Relaxed structures from a DFT study of N at the coincidence interface of Rh(111) with Ta-terminated WC-type TaN(0001)

They can include metastable forms and reference structures, such as a clean host or a free molecule. Learned potentials proposed many of the starting structures, and made any amorphous part.

A slab (N40Rh96Ta52, net moment 3.3 μB), relaxed in r2SCAN with the first 42 atoms held:
188
Lattice="10.7495 0 0 -5.3747 9.3093 0 0 0 34.85" pbc="T T F"
N 0.803 2.876 13.643
N 3.677 3.555 13.647
N -1.272 5.027 13.647
N 1.627 5.719 13.626
N 4.501 6.427 13.643
N -0.423 7.855 13.643
N 2.477 8.576 13.647
N 10.725 0.002 13.669
N 2.876 0.699 13.669
N 5.783 1.403 13.678
N 8.663 2.167 13.678
N 6.561 4.279 13.678
N -3.345 7.148 13.669
Ta 4.581 0.181 15.133
Ta 7.5 0.917 15.143
Ta -0.427 1.738 15.133
Ta 2.408 2.373 15.134
Ta 5.281 3.034 15.143
Ta 8.224 3.897 15.143
Ta 0.376 4.587 15.11
Ta 3.234 5.202 15.11
Ta 6.103 5.931 15.133
Ta -1.661 6.716 15.134
Ta 1.272 7.369 15.11
Ta 4.135 8.069 15.134
Ta -3.747 8.822 15.115
Rh 1.627 5.719 17.247
Rh 1.612 1.021 17.314
Rh 0.365 3.272 17.317
Rh 3.107 3.513 17.302
Rh -1.023 5.542 17.302
Rh 4.377 5.85 17.317
Rh 0.139 8.036 17.317
Rh -2.434 8.082 17.314
Rh 2.798 8.104 17.302
Rh 5.704 8.055 17.314
Rh 9.627 0.943 17.37
Rh 4.24 1.18 17.37
Rh 7.139 5.726 17.37
Rh 6.875 1.106 17.512
Rh 8.373 3.261 17.512
Rh 5.757 3.482 17.512
N 7.221 2.55 5.547
Ta 5.298 3.11 6.445
Ta 4.462 0.183 6.509
Ta 7.307 0.832 6.454
Ta -0.389 1.654 6.51
Ta 2.454 2.372 6.514
Ta 8.213 3.955 6.456
Ta 0.373 4.524 6.501
Ta 3.29 5.245 6.501
Ta 6.144 6.03 6.51
Ta -1.712 6.698 6.514
Ta 1.183 7.359 6.506
Ta 4.086 8.127 6.509
Ta -3.772 8.841 6.526
N 3.697 3.569 7.949
N 10.724 0 7.981
N 2.858 0.704 7.984
N 5.751 1.398 7.953
N 8.68 2.136 7.968
N 0.81 2.852 7.971
N 6.587 4.311 7.952
N -1.241 5.019 7.983
N 1.626 5.715 7.966
N 4.512 6.444 7.974
N -3.347 7.164 7.983
N -0.452 7.857 7.977
N 2.469 8.555 7.984
Ta 4.521 0.226 9.374
Ta 7.421 0.947 9.353
Ta -0.446 1.667 9.37
Ta 2.457 2.376 9.374
Ta 5.352 3.091 9.352
Ta 8.244 3.808 9.353
Ta 0.39 4.527 9.367
Ta 3.282 5.24 9.365
Ta 6.171 5.96 9.374
Ta -1.681 6.673 9.377
Ta 1.217 7.387 9.368
Ta 4.107 8.107 9.376
Ta -3.751 8.825 9.386
N 2.87 0.705 10.815
N 5.767 1.424 10.802
N 8.652 2.144 10.801
N 0.801 2.855 10.808
N 3.7 3.565 10.8
N 6.584 4.282 10.802
N -1.273 5.002 10.805
N 1.628 5.718 10.797
N 4.52 6.435 10.806
N -3.339 7.15 10.817
N -0.44 7.868 10.808
N 2.457 8.59 10.805
N 5.346 9.304 10.818
Ta 7.422 0.949 12.25
Ta -0.439 1.67 12.25
Ta 2.456 2.374 12.248
Ta 5.348 3.086 12.249
Ta 8.235 3.814 12.25
Ta 0.384 4.529 12.237
Ta 3.279 5.237 12.236
Ta -1.685 6.674 12.249
Ta 1.219 7.391 12.237
Ta 4.11 8.11 12.249
Ta 4.529 0.225 12.251
Ta 6.167 5.954 12.251
Ta -3.748 8.823 12.255
Rh 0.277 0.277 19.592
Rh 2.966 0.302 19.591
Rh 5.604 0.266 19.64
Rh 8.291 0.278 19.634
Rh -1.01 2.58 19.64
Rh 1.669 2.636 19.6
Rh 4.334 2.671 19.633
Rh -2.364 4.9 19.634
Rh 0.315 4.92 19.601
Rh 2.977 4.982 19.601
Rh 5.668 5.004 19.64
Rh -1.062 7.226 19.601
Rh -3.731 7.27 19.591
Rh 1.592 7.257 19.601
Rh 4.278 7.297 19.6
Rh 7.003 2.617 19.704
Rh 0.304 1.827 21.802
Rh 2.98 1.844 21.803
Rh 5.649 1.843 21.83
Rh 8.351 1.83 21.829
Rh -1.04 4.147 21.812
Rh 1.645 4.165 21.799
Rh 4.325 4.193 21.812
Rh 7.012 4.176 21.83
Rh -2.402 6.488 21.803
Rh 0.275 6.483 21.799
Rh 2.967 6.51 21.799
Rh 5.663 6.518 21.802
Rh -3.746 8.823 21.792
Rh -1.08 8.813 21.802
Rh 1.602 8.818 21.812
Rh 4.31 8.826 21.802
Rh 1.635 1.064 24.012
Rh 4.313 1.058 24.011
Rh 7.004 1.061 24.013
Rh 9.702 1.064 24.01
Rh 0.296 3.392 24.007
Rh 2.977 3.394 24.005
Rh 5.66 3.396 24.013
Rh 8.355 3.392 24.013
Rh -1.056 5.717 24.005
Rh 1.631 5.72 23.997
Rh 4.315 5.727 24.007
Rh 7.003 5.727 24.011
Rh -2.403 8.044 24.012
Rh 0.283 8.04 24.007
Rh 2.972 8.048 24.005
Rh 5.661 8.051 24.012
Rh 0.287 0.29 26.194
Rh 2.972 0.288 26.194
Rh 5.659 0.288 26.188
Rh 8.349 0.289 26.187
Rh -1.056 2.617 26.187
Rh 1.632 2.616 26.189
Rh 4.316 2.615 26.187
Rh 7.004 2.617 26.187
Rh -2.403 4.946 26.187
Rh 0.286 4.943 26.187
Rh 2.973 4.945 26.186
Rh 5.659 4.946 26.188
Rh -3.747 7.273 26.194
Rh -1.061 7.269 26.19
Rh 1.628 7.271 26.187
Rh 4.316 7.274 26.189
Rh 0.291 1.843 28.344
Rh 2.98 1.84 28.345
Rh 5.665 1.839 28.341
Rh 8.353 1.842 28.341
Rh -1.054 4.168 28.341
Rh 1.636 4.168 28.34
Rh 4.322 4.169 28.341
Rh 7.007 4.168 28.341
Rh -2.4 6.494 28.345
Rh 0.289 6.494 28.34
Rh 2.976 6.497 28.34
Rh 5.662 6.496 28.345
Rh -3.742 8.823 28.349
Rh -1.053 8.821 28.345
Rh 1.633 8.823 28.341
Rh 4.32 8.825 28.345

A slab (N40Rh96Ta52, net moment 5.2 μB), relaxed in r2SCAN with the first 42 atoms held:
188
Lattice="10.7495 0 0 -5.3747 9.3093 0 0 0 34.85" pbc="T T F"
N 0.803 2.876 13.643
N 3.677 3.555 13.647
N -1.272 5.027 13.647
N 1.627 5.719 13.626
N 4.501 6.427 13.643
N -0.423 7.855 13.643
N 2.477 8.576 13.647
N 10.725 0.002 13.669
N 2.876 0.699 13.669
N 5.783 1.403 13.678
N 8.663 2.167 13.678
N 6.561 4.279 13.678
N -3.345 7.148 13.669
Ta 4.581 0.181 15.133
Ta 7.5 0.917 15.143
Ta -0.427 1.738 15.133
Ta 2.408 2.373 15.134
Ta 5.281 3.034 15.143
Ta 8.224 3.897 15.143
Ta 0.376 4.587 15.11
Ta 3.234 5.202 15.11
Ta 6.103 5.931 15.133
Ta -1.661 6.716 15.134
Ta 1.272 7.369 15.11
Ta 4.135 8.069 15.134
Ta -3.747 8.822 15.115
Rh 1.627 5.719 17.247
Rh 1.612 1.021 17.314
Rh 0.365 3.272 17.317
Rh 3.107 3.513 17.302
Rh -1.023 5.542 17.302
Rh 4.377 5.85 17.317
Rh 0.139 8.036 17.317
Rh -2.434 8.082 17.314
Rh 2.798 8.104 17.302
Rh 5.704 8.055 17.314
Rh 9.627 0.943 17.37
Rh 4.24 1.18 17.37
Rh 7.139 5.726 17.37
Rh 6.875 1.106 17.512
Rh 8.373 3.261 17.512
Rh 5.757 3.482 17.512
Ta 4.521 0.229 6.504
Ta 7.415 0.946 6.505
Ta -0.44 1.661 6.504
Ta 2.454 2.376 6.503
Ta 5.349 3.093 6.505
Ta 8.241 3.809 6.505
Ta 0.386 4.525 6.5
Ta 3.281 5.241 6.5
Ta 6.175 5.957 6.504
Ta -1.681 6.674 6.503
Ta 1.214 7.391 6.5
Ta 4.108 8.107 6.503
Ta -3.748 8.822 6.505
N 2.868 0.705 7.97
N 5.762 1.422 7.971
N 8.656 2.139 7.971
N 0.8 2.854 7.968
N 3.695 3.569 7.968
N 6.588 4.287 7.971
N -1.269 5.003 7.968
N 1.627 5.719 7.964
N 4.522 6.436 7.968
N -3.335 7.152 7.97
N -0.441 7.868 7.968
N 2.455 8.585 7.968
N 5.349 9.301 7.97
Ta 4.522 0.228 9.37
Ta 7.417 0.946 9.371
Ta -0.44 1.663 9.37
Ta 2.454 2.376 9.367
Ta 5.348 3.092 9.371
Ta 8.241 3.81 9.371
Ta 0.386 4.526 9.363
Ta 3.281 5.241 9.363
Ta 6.174 5.958 9.37
Ta -1.682 6.674 9.367
Ta 1.215 7.391 9.363
Ta 4.109 8.107 9.367
Ta -3.748 8.822 9.37
N 2.87 0.704 10.811
N 5.765 1.421 10.813
N 8.655 2.143 10.812
N 0.8 2.855 10.804
N 3.696 3.566 10.805
N 6.585 4.285 10.812
N -1.272 5.005 10.805
N 1.627 5.719 10.796
N 4.521 6.435 10.804
N -3.337 7.151 10.811
N -0.44 7.867 10.804
N 2.458 8.588 10.805
N 5.349 9.303 10.811
Ta -0.439 1.67 12.25
Ta 2.456 2.373 12.246
Ta 0.384 4.53 12.235
Ta 3.279 5.237 12.235
Ta -1.685 6.675 12.246
Ta 1.219 7.391 12.235
Ta 4.111 8.11 12.246
Ta 4.528 0.224 12.25
Ta 7.423 0.948 12.256
Ta 5.347 3.086 12.256
Ta 8.236 3.815 12.256
Ta 6.167 5.955 12.25
Ta -3.748 8.822 12.251
Rh 0.277 0.277 19.593
Rh 2.966 0.302 19.592
Rh 5.606 0.268 19.644
Rh 8.289 0.28 19.637
Rh -1.01 2.58 19.639
Rh 1.669 2.637 19.598
Rh 4.334 2.672 19.632
Rh -2.365 4.9 19.635
Rh 0.315 4.92 19.599
Rh 2.976 4.982 19.598
Rh 5.667 5.005 19.641
Rh -1.062 7.226 19.602
Rh -3.731 7.271 19.59
Rh 1.592 7.257 19.6
Rh 4.278 7.297 19.6
Rh 7.002 2.614 19.706
Rh 0.306 1.827 21.801
Rh 2.977 1.845 21.802
Rh 5.645 1.845 21.83
Rh 8.352 1.832 21.83
Rh -1.039 4.15 21.812
Rh 1.645 4.166 21.798
Rh 4.324 4.195 21.811
Rh 7.011 4.181 21.831
Rh -2.402 6.489 21.803
Rh 0.275 6.482 21.798
Rh 2.968 6.508 21.798
Rh 5.663 6.519 21.802
Rh -3.746 8.823 21.791
Rh -1.083 8.812 21.804
Rh 1.603 8.815 21.812
Rh 4.313 8.825 21.804
Rh 1.634 1.065 24.014
Rh 4.314 1.063 24.007
Rh 7.004 1.062 24.019
Rh 9.7 1.068 24.007
Rh 0.296 3.392 24.007
Rh 2.976 3.394 24.006
Rh 5.656 3.393 24.009
Rh 8.358 3.389 24.009
Rh -1.055 5.718 24.007
Rh 1.631 5.72 23.998
Rh 4.314 5.727 24.009
Rh 7.002 5.722 24.008
Rh -2.398 8.048 24.009
Rh 0.287 8.04 24.003
Rh 2.967 8.048 24
Rh 5.656 8.054 24.009
Rh 0.291 0.28 26.201
Rh 2.968 0.277 26.202
Rh 5.657 0.288 26.177
Rh 8.352 0.288 26.176
Rh -1.052 2.62 26.186
Rh 1.632 2.612 26.189
Rh 4.312 2.617 26.186
Rh 7.004 2.62 26.176
Rh 0.283 4.946 26.186
Rh 2.976 4.947 26.186
Rh -2.41 4.955 26.194
Rh 5.667 4.954 26.195
Rh -3.746 7.274 26.158
Rh -1.071 7.273 26.196
Rh 1.628 7.267 26.186
Rh 4.327 7.276 26.197
Rh 5.663 1.841 28.336
Rh 8.352 1.843 28.335
Rh 7.006 4.105 28.332
Rh -1.049 4.163 28.348
Rh 1.635 4.169 28.338
Rh 4.315 4.163 28.348
Rh 0.297 6.491 28.347
Rh 2.968 6.497 28.347
Rh 1.632 8.822 28.335
Rh -0.997 8.854 28.336
Rh 4.265 8.86 28.337
Rh 2.981 1.85 28.354
Rh 0.287 1.852 28.352
Rh -2.346 6.465 28.427
Rh 5.609 6.466 28.426
Rh -3.741 8.886 28.43
N -3.745 7.272 29.401

A slab (N40Rh96Ta52, net moment 3.3 μB), relaxed in r2SCAN with the first 42 atoms held:
188
Lattice="10.7495 0 0 -5.3747 9.3093 0 0 0 34.85" pbc="T T F"
N 0.803 2.876 13.643
N 3.677 3.555 13.647
N -1.272 5.027 13.647
N 1.627 5.719 13.626
N 4.501 6.427 13.643
N -0.423 7.855 13.643
N 2.477 8.576 13.647
N 10.725 0.002 13.669
N 2.876 0.699 13.669
N 5.783 1.403 13.678
N 8.663 2.167 13.678
N 6.561 4.279 13.678
N -3.345 7.148 13.669
Ta 4.581 0.181 15.133
Ta 7.5 0.917 15.143
Ta -0.427 1.738 15.133
Ta 2.408 2.373 15.134
Ta 5.281 3.034 15.143
Ta 8.224 3.897 15.143
Ta 0.376 4.587 15.11
Ta 3.234 5.202 15.11
Ta 6.103 5.931 15.133
Ta -1.661 6.716 15.134
Ta 1.272 7.369 15.11
Ta 4.135 8.069 15.134
Ta -3.747 8.822 15.115
Rh 1.627 5.719 17.247
Rh 1.612 1.021 17.314
Rh 0.365 3.272 17.317
Rh 3.107 3.513 17.302
Rh -1.023 5.542 17.302
Rh 4.377 5.85 17.317
Rh 0.139 8.036 17.317
Rh -2.434 8.082 17.314
Rh 2.798 8.104 17.302
Rh 5.704 8.055 17.314
Rh 9.627 0.943 17.37
Rh 4.24 1.18 17.37
Rh 7.139 5.726 17.37
Rh 6.875 1.106 17.512
Rh 8.373 3.261 17.512
Rh 5.757 3.482 17.512
Ta 4.521 0.229 6.504
Ta 7.415 0.946 6.505
Ta -0.44 1.661 6.504
Ta 2.454 2.377 6.503
Ta 5.349 3.093 6.505
Ta 8.241 3.809 6.505
Ta 0.386 4.525 6.5
Ta 3.281 5.241 6.5
Ta 6.175 5.957 6.504
Ta -1.681 6.674 6.503
Ta 1.213 7.391 6.5
Ta 4.108 8.107 6.503
Ta -3.748 8.822 6.505
N 2.868 0.705 7.97
N 5.762 1.422 7.971
N 8.656 2.139 7.971
N 0.8 2.854 7.968
N 3.695 3.569 7.968
N 6.588 4.287 7.971
N -1.269 5.003 7.968
N 1.627 5.719 7.964
N 4.522 6.436 7.968
N -3.335 7.152 7.97
N -0.441 7.868 7.968
N 2.455 8.585 7.968
N 5.349 9.301 7.97
Ta 4.522 0.228 9.37
Ta 7.417 0.946 9.371
Ta -0.44 1.663 9.37
Ta 2.455 2.376 9.367
Ta 5.348 3.092 9.371
Ta 8.241 3.81 9.371
Ta 0.386 4.526 9.363
Ta 3.281 5.241 9.363
Ta 6.174 5.958 9.37
Ta -1.682 6.674 9.367
Ta 1.215 7.391 9.363
Ta 4.109 8.107 9.367
Ta -3.748 8.822 9.37
N 2.87 0.704 10.811
N 5.765 1.421 10.812
N 8.655 2.143 10.812
N 0.8 2.855 10.804
N 3.696 3.566 10.805
N 6.585 4.285 10.812
N -1.272 5.005 10.805
N 1.627 5.719 10.796
N 4.521 6.435 10.804
N -3.337 7.151 10.811
N -0.44 7.867 10.804
N 2.458 8.588 10.805
N 5.349 9.303 10.811
Ta 2.456 2.373 12.246
Ta 0.384 4.53 12.235
Ta 3.279 5.237 12.235
Ta -1.685 6.675 12.246
Ta 1.219 7.391 12.235
Ta 4.111 8.11 12.246
Ta 4.528 0.224 12.25
Ta 7.423 0.948 12.256
Ta -0.439 1.67 12.25
Ta 5.347 3.086 12.256
Ta 8.236 3.815 12.256
Ta 6.167 5.955 12.25
Ta -3.748 8.822 12.251
Rh 0.276 0.275 19.595
Rh 2.962 0.299 19.595
Rh 5.6 0.264 19.639
Rh 8.287 0.276 19.633
Rh -1.013 2.578 19.64
Rh 1.666 2.635 19.6
Rh 4.331 2.671 19.633
Rh -2.366 4.899 19.633
Rh 0.312 4.919 19.602
Rh 2.973 4.981 19.601
Rh 5.664 5.003 19.639
Rh -1.064 7.224 19.601
Rh -3.735 7.271 19.595
Rh 1.59 7.255 19.601
Rh 4.274 7.295 19.6
Rh 7 2.615 19.702
Rh 0.298 1.83 21.803
Rh 2.977 1.848 21.803
Rh 5.645 1.841 21.828
Rh 8.346 1.828 21.828
Rh -1.045 4.145 21.811
Rh 1.64 4.166 21.801
Rh 4.321 4.191 21.81
Rh 7.007 4.173 21.828
Rh -2.402 6.481 21.804
Rh 0.274 6.479 21.801
Rh 2.96 6.506 21.802
Rh 5.653 6.511 21.802
Rh -3.75 8.82 21.791
Rh -1.078 8.809 21.803
Rh 1.598 8.816 21.811
Rh 4.299 8.823 21.803
Rh 1.63 1.052 23.998
Rh 4.307 1.054 24.01
Rh 6.998 1.056 24.012
Rh 9.697 1.06 24.009
Rh 0.293 3.385 24.012
Rh 2.968 3.386 24.009
Rh 5.653 3.394 24.012
Rh 8.35 3.39 24.012
Rh -1.064 5.719 24.01
Rh 1.625 5.717 24.004
Rh 4.311 5.728 24.011
Rh 6.997 5.726 24.009
Rh -2.415 8.045 23.998
Rh 0.272 8.036 24.011
Rh 2.972 8.044 24.01
Rh 5.663 8.052 23.996
Rh 0.284 0.284 26.186
Rh 2.963 0.282 26.187
Rh 5.65 0.279 26.182
Rh 8.345 0.281 26.184
Rh -1.056 2.613 26.182
Rh 1.627 2.624 26.203
Rh 4.305 2.613 26.183
Rh 6.999 2.613 26.176
Rh -2.406 4.947 26.182
Rh 0.284 4.942 26.185
Rh 2.962 4.944 26.183
Rh 5.649 4.946 26.184
Rh -3.754 7.273 26.186
Rh -1.056 7.259 26.204
Rh 1.622 7.263 26.184
Rh 4.299 7.265 26.202
Rh 0.286 1.842 28.341
Rh 2.971 1.84 28.343
Rh 5.652 1.832 28.336
Rh 8.352 1.835 28.336
Rh -1.121 4.13 28.333
Rh 4.374 4.129 28.334
Rh 7 4.171 28.336
Rh -2.403 6.491 28.343
Rh 5.652 6.492 28.341
Rh -3.748 8.82 28.34
Rh -1.059 8.813 28.341
Rh 4.312 8.819 28.343
Rh 1.626 8.889 28.334
Rh 1.628 4.101 28.476
Rh 0.228 6.521 28.478
Rh 3.025 6.527 28.474
N 1.631 5.716 29.443

A slab (N39Rh96Ta52, net moment 5.7 μB), relaxed in r2SCAN with the first 42 atoms held:
187
Lattice="10.7495 0 0 -5.3747 9.3093 0 0 0 34.85" pbc="T T F"
N 0.803 2.876 13.643
N 3.677 3.555 13.647
N -1.272 5.027 13.647
N 1.627 5.719 13.626
N 4.501 6.427 13.643
N -0.423 7.855 13.643
N 2.477 8.576 13.647
N 10.725 0.002 13.669
N 2.876 0.699 13.669
N 5.783 1.403 13.678
N 8.663 2.167 13.678
N 6.561 4.279 13.678
N -3.345 7.148 13.669
Ta 4.581 0.181 15.133
Ta 7.5 0.917 15.143
Ta -0.427 1.738 15.133
Ta 2.408 2.373 15.134
Ta 5.281 3.034 15.143
Ta 8.224 3.897 15.143
Ta 0.376 4.587 15.11
Ta 3.234 5.202 15.11
Ta 6.103 5.931 15.133
Ta -1.661 6.716 15.134
Ta 1.272 7.369 15.11
Ta 4.135 8.069 15.134
Ta -3.747 8.822 15.115
Rh 1.627 5.719 17.247
Rh 1.612 1.021 17.314
Rh 0.365 3.272 17.317
Rh 3.107 3.513 17.302
Rh -1.023 5.542 17.302
Rh 4.377 5.85 17.317
Rh 0.139 8.036 17.317
Rh -2.434 8.082 17.314
Rh 2.798 8.104 17.302
Rh 5.704 8.055 17.314
Rh 9.627 0.943 17.37
Rh 4.24 1.18 17.37
Rh 7.139 5.726 17.37
Rh 6.875 1.106 17.512
Rh 8.373 3.261 17.512
Rh 5.757 3.482 17.512
Ta 4.522 0.229 6.504
Ta 7.415 0.946 6.505
Ta -0.441 1.661 6.504
Ta 2.454 2.376 6.503
Ta 5.348 3.092 6.505
Ta 8.241 3.81 6.505
Ta 0.386 4.525 6.5
Ta 3.281 5.24 6.5
Ta 6.177 5.958 6.504
Ta -1.681 6.674 6.503
Ta 1.214 7.391 6.5
Ta 4.108 8.105 6.502
Ta -3.749 8.823 6.504
N 2.868 0.706 7.97
N 5.762 1.422 7.971
N 8.655 2.139 7.971
N 0.8 2.854 7.968
N 3.695 3.569 7.968
N 6.588 4.287 7.971
N -1.269 5.004 7.968
N 1.627 5.719 7.964
N 4.522 6.436 7.967
N -3.336 7.151 7.97
N -0.441 7.868 7.968
N 2.455 8.585 7.968
N 5.349 9.3 7.97
Ta 4.522 0.228 9.37
Ta 7.417 0.946 9.371
Ta -0.44 1.662 9.37
Ta 2.454 2.376 9.367
Ta 5.348 3.092 9.371
Ta 8.241 3.81 9.371
Ta 0.386 4.526 9.363
Ta 3.281 5.24 9.363
Ta 6.174 5.958 9.37
Ta -1.682 6.675 9.367
Ta 1.215 7.391 9.363
Ta 4.109 8.107 9.367
Ta -3.748 8.822 9.37
N 2.869 0.704 10.81
N 5.765 1.421 10.812
N 8.655 2.143 10.812
N 0.8 2.855 10.804
N 3.696 3.566 10.805
N 6.585 4.285 10.812
N -1.272 5.005 10.805
N 1.627 5.719 10.796
N 4.521 6.436 10.804
N -3.337 7.151 10.81
N -0.44 7.867 10.804
N 2.458 8.587 10.805
N 5.349 9.303 10.81
Ta -0.439 1.67 12.25
Ta 2.456 2.373 12.246
Ta 0.384 4.53 12.235
Ta 3.279 5.237 12.235
Ta 6.167 5.955 12.25
Ta -1.685 6.675 12.246
Ta 1.219 7.391 12.235
Ta 4.111 8.11 12.246
Ta 4.528 0.224 12.25
Ta 7.423 0.948 12.256
Ta 5.347 3.086 12.256
Ta 8.236 3.815 12.256
Ta -3.748 8.822 12.251
Rh 0.279 0.279 19.592
Rh 2.968 0.303 19.591
Rh 5.606 0.268 19.64
Rh 8.294 0.28 19.633
Rh -1.007 2.582 19.64
Rh 1.672 2.638 19.6
Rh 4.337 2.673 19.634
Rh -2.361 4.902 19.633
Rh 0.318 4.922 19.601
Rh 2.98 4.984 19.601
Rh 5.671 5.006 19.64
Rh -1.059 7.227 19.599
Rh -3.729 7.272 19.591
Rh 1.595 7.258 19.6
Rh 4.281 7.298 19.599
Rh 7.006 2.618 19.703
Rh 0.308 1.829 21.802
Rh 2.983 1.845 21.803
Rh 5.652 1.844 21.829
Rh 8.355 1.831 21.829
Rh -1.037 4.149 21.812
Rh 1.649 4.167 21.799
Rh 4.329 4.195 21.812
Rh 7.016 4.178 21.83
Rh -2.399 6.49 21.802
Rh 0.279 6.485 21.798
Rh 2.971 6.512 21.798
Rh 5.666 6.52 21.802
Rh -3.743 8.825 21.791
Rh -1.076 8.815 21.801
Rh 1.606 8.819 21.811
Rh 4.313 8.828 21.802
Rh 1.64 1.066 24.012
Rh 4.318 1.061 24.01
Rh 7.009 1.064 24.012
Rh 9.707 1.067 24.01
Rh 0.301 3.395 24.006
Rh 2.982 3.397 24.005
Rh 5.665 3.399 24.014
Rh 8.36 3.395 24.013
Rh -1.051 5.72 24.005
Rh 1.636 5.723 23.997
Rh 4.319 5.73 24.007
Rh 7.008 5.731 24.011
Rh -2.397 8.047 24.011
Rh 0.288 8.043 24.006
Rh 2.977 8.051 24.004
Rh 5.667 8.054 24.012
Rh 0.292 0.292 26.193
Rh 2.976 0.29 26.194
Rh 5.664 0.29 26.186
Rh 8.354 0.292 26.185
Rh -1.052 2.619 26.186
Rh 1.637 2.619 26.189
Rh 4.321 2.618 26.186
Rh 7.009 2.62 26.187
Rh -2.399 4.948 26.186
Rh 0.291 4.946 26.186
Rh 2.977 4.947 26.187
Rh 5.664 4.948 26.188
Rh -3.743 7.276 26.194
Rh -1.056 7.272 26.189
Rh 1.633 7.272 26.185
Rh 4.321 7.276 26.189
Rh 0.297 1.847 28.343
Rh 2.986 1.844 28.344
Rh 5.671 1.843 28.34
Rh 8.359 1.846 28.341
Rh -1.048 4.171 28.34
Rh 1.642 4.172 28.341
Rh 4.328 4.172 28.341
Rh 7.013 4.172 28.342
Rh -2.393 6.498 28.344
Rh 0.295 6.498 28.34
Rh 2.982 6.5 28.34
Rh 5.668 6.5 28.345
Rh -3.736 8.827 28.35
Rh -1.047 8.824 28.344
Rh 1.639 8.826 28.338
Rh 4.326 8.829 28.343
